Relaxed structures from a DFT study of Si(nPr)Cl3 adsorbed on Si(100)-(2×1), with one OH and one H on each dimer, and every OH on the same side of the row

They can include metastable forms and reference structures, such as a clean host or a free molecule. Learned potentials proposed many of the starting structures, and made any amorphous part.

A slab (C3Cl3H31O4Si57), relaxed in r2SCAN+rVV10 with the first 32 atoms held:
98
Lattice="10.8715 0 0 0 10.8715 0 0 0 32" pbc="T T F"
H 0.806 0.806 5.006
H 6.239 0.804 5
H 1.912 1.912 5.006
H 7.35 1.914 5
H 3.524 3.524 5.006
H 8.957 3.522 5
H 4.63 4.63 5.006
H 10.068 4.632 5
H 0.804 6.239 5
H 6.242 6.242 5.006
H 7.348 7.348 5.006
H 1.914 7.35 5
H 3.522 8.957 5
H 8.959 8.959 5.006
H 4.632 10.068 5
H 10.066 10.066 5.006
Si 0 0 5.928
Si 5.436 0 5.928
Si 2.718 2.718 5.928
Si 8.154 2.718 5.928
Si 0 5.436 5.928
Si 5.436 5.436 5.928
Si 2.718 8.154 5.928
Si 8.154 8.154 5.928
Si 4.077 1.359 7.287
Si 9.513 1.359 7.287
Si 1.359 4.077 7.287
Si 6.795 4.077 7.287
Si 4.077 6.795 7.287
Si 9.513 6.795 7.287
Si 1.359 9.513 7.287
Si 6.795 9.513 7.287
Si 8.132 0.025 8.643
Si 5.461 2.695 8.642
Si 10.847 2.741 8.643
Si 8.173 5.415 8.645
Si 2.697 5.459 8.643
Si 0.021 8.136 8.644
Si 5.413 8.175 8.645
Si 2.739 10.849 8.644
Si 1.352 1.355 9.919
Si 4.08 4.076 9.917
Si 6.79 6.793 9.927
Si 9.511 9.518 9.925
Si 6.798 1.361 10.081
Si 9.51 4.077 10.08
Si 1.361 6.799 10.076
Si 4.077 9.512 10.08
Si 2.728 2.704 11.225
Si 5.441 5.421 11.249
Si 8.161 8.149 11.239
Si 0.005 10.866 11.253
Si 8.16 2.714 11.485
Si 0.006 5.436 11.468
Si 2.721 8.152 11.48
Si 5.443 10.867 11.474
Si 9.585 1.286 12.742
Si 4.009 1.42 12.715
Si 1.436 3.997 12.697
Si 6.732 4.137 12.741
Si 4.141 6.712 12.726
Si 9.457 6.867 12.719
Si 6.867 9.436 12.724
Si 1.295 9.578 12.737
Si 2.222 0.505 13.941
Si 0.513 2.223 13.945
Si 4.923 3.212 13.932
Si 3.203 4.917 13.948
Si 7.664 5.948 13.926
Si 5.929 7.64 13.938
Si 10.37 8.657 13.948
Si 8.646 10.362 13.959
H 2.595 0.146 15.342
H 5.258 2.813 15.331
H 8.056 5.609 15.328
H 10.734 8.277 15.347
O 0.041 2.66 15.481
O 2.636 5.247 15.477
O 5.376 7.991 15.463
O 8.109 10.738 15.489
H 0.596 3.324 15.904
H 8.605 0.535 15.971
H 7.747 3.177 15.98
H 3.147 5.849 16.032
H 5.972 8.469 16.051
H 6.035 5.099 16.56
C 7.785 2.952 17.049
H 7.043 2.176 17.254
H 8.78 2.555 17.267
C 6.128 4.797 17.611
H 8.281 4.954 17.671
H 5.345 4.05 17.788
C 7.516 4.201 17.881
Cl 3.824 6.933 18.265
Cl 7.037 7.804 18.306
Si 5.723 6.266 18.647
H 7.606 3.959 18.944
Cl 5.826 5.812 20.633

A slab (C3Cl3H31O4Si57), relaxed in r2SCAN+rVV10 with the first 32 atoms held:
98
Lattice="10.8715 0 0 0 10.8715 0 0 0 32" pbc="T T F"
H 0.806 0.806 5.006
H 6.239 0.804 5
H 1.912 1.912 5.006
H 7.35 1.914 5
H 3.524 3.524 5.006
H 8.957 3.522 5
H 4.63 4.63 5.006
H 10.068 4.632 5
H 0.804 6.239 5
H 6.242 6.242 5.006
H 7.348 7.348 5.006
H 1.914 7.35 5
H 3.522 8.957 5
H 8.959 8.959 5.006
H 4.632 10.068 5
H 10.066 10.066 5.006
Si 0 0 5.928
Si 5.436 0 5.928
Si 2.718 2.718 5.928
Si 8.154 2.718 5.928
Si 0 5.436 5.928
Si 5.436 5.436 5.928
Si 2.718 8.154 5.928
Si 8.154 8.154 5.928
Si 4.077 1.359 7.287
Si 9.513 1.359 7.287
Si 1.359 4.077 7.287
Si 6.795 4.077 7.287
Si 4.077 6.795 7.287
Si 9.513 6.795 7.287
Si 1.359 9.513 7.287
Si 6.795 9.513 7.287
Si 8.132 0.024 8.644
Si 5.461 2.697 8.643
Si 10.848 2.74 8.644
Si 8.173 5.412 8.645
Si 2.695 5.461 8.642
Si 0.022 8.136 8.644
Si 5.412 8.176 8.643
Si 2.737 10.849 8.645
Si 1.351 1.354 9.924
Si 4.08 4.082 9.917
Si 6.788 6.791 9.922
Si 9.513 9.518 9.926
Si 6.8 1.363 10.081
Si 9.509 4.072 10.08
Si 1.361 6.799 10.077
Si 4.077 9.513 10.079
Si 2.733 2.705 11.224
Si 8.164 8.138 11.232
Si 5.439 5.428 11.252
Si 10.87 10.87 11.26
Si 8.159 2.711 11.492
Si 0.002 5.433 11.465
Si 2.724 8.152 11.48
Si 5.443 10.87 11.47
Si 4.018 1.428 12.718
Si 1.433 3.994 12.689
Si 6.73 4.144 12.737
Si 4.143 6.719 12.739
Si 9.449 6.854 12.72
Si 6.869 9.43 12.706
Si 1.298 9.579 12.732
Si 9.577 1.281 12.763
Si 2.22 0.515 13.924
Si 4.93 3.222 13.941
Si 3.197 4.916 13.941
Si 7.657 5.94 13.943
Si 5.94 7.65 13.946
Si 10.379 8.641 13.934
Si 0.508 2.23 13.951
Si 8.647 10.33 13.958
H 2.616 0.161 15.317
H 5.284 2.853 15.346
H 8.026 5.579 15.346
H 10.735 8.252 15.329
O 0.044 2.681 15.481
O 2.609 5.254 15.465
O 5.44 8.068 15.48
O 8.071 10.626 15.494
H 0.592 3.354 15.9
H 5.982 8.731 15.922
H 3.127 5.853 16.011
H 8.709 0.084 16.136
H 5.178 10.865 16.188
H 3.221 9.274 16.669
C 5.248 0.143 17.269
H 5.71 1.118 17.431
Cl 0.284 10.733 17.421
H 3.222 0.824 17.492
C 3.24 9.546 17.731
H 5.925 10.259 17.677
C 3.875 0.057 17.921
Cl 0.806 7.503 18.055
H 3.841 8.775 18.228
Si 1.518 9.391 18.366
H 3.952 0.279 18.989
Cl 1.425 9.791 20.365

A slab (C3Cl3H31O4Si57), relaxed in r2SCAN+rVV10 with the first 32 atoms held:
98
Lattice="10.8715 0 0 0 10.8715 0 0 0 32" pbc="T T F"
H 0.806 0.806 5.006
H 6.239 0.804 5
H 1.912 1.912 5.006
H 7.35 1.914 5
H 3.524 3.524 5.006
H 8.957 3.522 5
H 4.63 4.63 5.006
H 10.068 4.632 5
H 0.804 6.239 5
H 6.242 6.242 5.006
H 7.348 7.348 5.006
H 1.914 7.35 5
H 3.522 8.957 5
H 8.959 8.959 5.006
H 4.632 10.068 5
H 10.066 10.066 5.006
Si 0 0 5.928
Si 5.436 0 5.928
Si 2.718 2.718 5.928
Si 8.154 2.718 5.928
Si 0 5.436 5.928
Si 5.436 5.436 5.928
Si 2.718 8.154 5.928
Si 8.154 8.154 5.928
Si 4.077 1.359 7.287
Si 9.513 1.359 7.287
Si 1.359 4.077 7.287
Si 6.795 4.077 7.287
Si 4.077 6.795 7.287
Si 9.513 6.795 7.287
Si 1.359 9.513 7.287
Si 6.795 9.513 7.287
Si 8.133 0.024 8.646
Si 5.462 2.697 8.642
Si 10.848 2.738 8.645
Si 8.172 5.412 8.645
Si 2.695 5.461 8.643
Si 0.022 8.137 8.644
Si 5.411 8.176 8.643
Si 2.737 10.847 8.644
Si 1.352 1.351 9.924
Si 4.082 4.081 9.915
Si 6.786 6.79 9.922
Si 9.517 9.519 9.927
Si 6.802 1.365 10.082
Si 9.507 4.071 10.08
Si 1.359 6.8 10.078
Si 4.076 9.512 10.08
Si 2.737 2.701 11.218
Si 8.164 8.139 11.226
Si 5.435 5.428 11.253
Si 0.002 10.869 11.268
Si 5.445 0 11.467
Si 8.16 2.714 11.498
Si 0 5.432 11.462
Si 2.721 8.151 11.483
Si 4.021 1.429 12.717
Si 1.438 3.992 12.677
Si 6.727 4.148 12.742
Si 4.137 6.716 12.741
Si 9.441 6.851 12.717
Si 6.872 9.432 12.697
Si 1.299 9.575 12.744
Si 9.583 1.285 12.77
Si 2.233 0.512 13.934
Si 4.928 3.222 13.945
Si 3.189 4.911 13.945
Si 7.644 5.951 13.948
Si 5.926 7.667 13.938
Si 10.37 8.632 13.934
Si 0.524 2.234 13.953
Si 8.642 10.336 13.958
H 2.638 0.165 15.331
H 5.283 2.845 15.348
H 8.02 5.59 15.349
H 10.723 8.218 15.325
O 5.389 8.115 15.443
O 0.099 2.713 15.489
O 2.565 5.222 15.458
O 8.062 10.655 15.488
H 0.639 3.426 15.849
H 5.935 8.736 15.938
H 8.655 0.26 16.078
H 3.126 5.687 16.091
H 0.304 10.567 16.22
H 2.327 8.871 16.552
C 0.166 10.561 17.305
H 10.286 9.804 17.54
H 10.657 0.671 17.596
C 2.061 8.893 17.615
H 2.211 0.171 17.777
H 1.316 8.102 17.766
C 1.483 10.26 18.01
Cl 4.19 6.519 18.136
Cl 5.102 9.721 18.282
Si 3.553 8.418 18.59
H 1.327 10.294 19.092
Cl 3.14 8.432 20.589

A slab (C3Cl3H31O4Si57), relaxed in r2SCAN+rVV10 with the first 32 atoms held:
98
Lattice="10.8715 0 0 0 10.8715 0 0 0 32" pbc="T T F"
H 0.806 0.806 5.006
H 6.239 0.804 5
H 1.912 1.912 5.006
H 7.35 1.914 5
H 3.524 3.524 5.006
H 8.957 3.522 5
H 4.63 4.63 5.006
H 10.068 4.632 5
H 0.804 6.239 5
H 6.242 6.242 5.006
H 7.348 7.348 5.006
H 1.914 7.35 5
H 3.522 8.957 5
H 8.959 8.959 5.006
H 4.632 10.068 5
H 10.066 10.066 5.006
Si 0 0 5.928
Si 5.436 0 5.928
Si 2.718 2.718 5.928
Si 8.154 2.718 5.928
Si 0 5.436 5.928
Si 5.436 5.436 5.928
Si 2.718 8.154 5.928
Si 8.154 8.154 5.928
Si 4.077 1.359 7.287
Si 9.513 1.359 7.287
Si 1.359 4.077 7.287
Si 6.795 4.077 7.287
Si 4.077 6.795 7.287
Si 9.513 6.795 7.287
Si 1.359 9.513 7.287
Si 6.795 9.513 7.287
Si 8.132 0.024 8.643
Si 5.46 2.7 8.644
Si 10.848 2.74 8.642
Si 8.172 5.413 8.645
Si 2.697 5.46 8.645
Si 0.025 8.135 8.645
Si 5.412 8.175 8.643
Si 2.737 10.846 8.644
Si 1.349 1.353 9.918
Si 4.082 4.084 9.924
Si 6.787 6.792 9.924
Si 9.515 9.518 9.922
Si 6.799 1.363 10.078
Si 9.513 4.077 10.078
Si 1.364 6.8 10.081
Si 4.074 9.505 10.079
Si 2.73 2.699 11.219
Si 8.169 8.137 11.227
Si 5.435 5.438 11.264
Si 0.001 10.868 11.258
Si 8.163 2.716 11.483
Si 0.004 5.437 11.468
Si 2.725 8.146 11.495
Si 5.442 10.862 11.461
Si 4.013 1.412 12.706
Si 1.435 3.992 12.686
Si 6.745 4.151 12.732
Si 9.451 6.862 12.726
Si 6.87 9.426 12.693
Si 1.293 9.579 12.738
Si 9.579 1.287 12.752
Si 4.14 6.717 12.773
Si 2.221 0.508 13.937
Si 0.513 2.226 13.946
Si 4.944 3.205 13.901
Si 7.661 5.948 13.949
Si 10.367 8.656 13.945
Si 8.633 10.35 13.946
Si 3.204 4.883 13.95
Si 5.947 7.662 13.96
H 2.595 0.155 15.341
H 5.31 2.804 15.288
H 8.05 5.599 15.345
H 10.726 8.285 15.348
O 0.054 2.673 15.481
O 2.62 5.138 15.492
O 5.483 8.117 15.492
O 8.052 10.681 15.475
H 0.59 3.366 15.883
H 6.051 8.769 15.918
H 8.485 0.517 15.964
H 3.262 5.433 16.146
Cl 7.986 2.956 16.938
H 4.582 2.009 17.124
H 4.146 10.332 17.276
H 6.463 0.379 17.478
Cl 5.55 5.115 17.504
C 5.121 1.957 18.076
Si 6.357 3.328 18.12
C 4.667 10.342 18.236
C 5.73 0.562 18.267
H 5.109 9.356 18.387
H 4.387 2.17 18.863
H 3.921 10.496 19.019
H 6.275 0.524 19.216
Cl 7.043 3.596 20.025
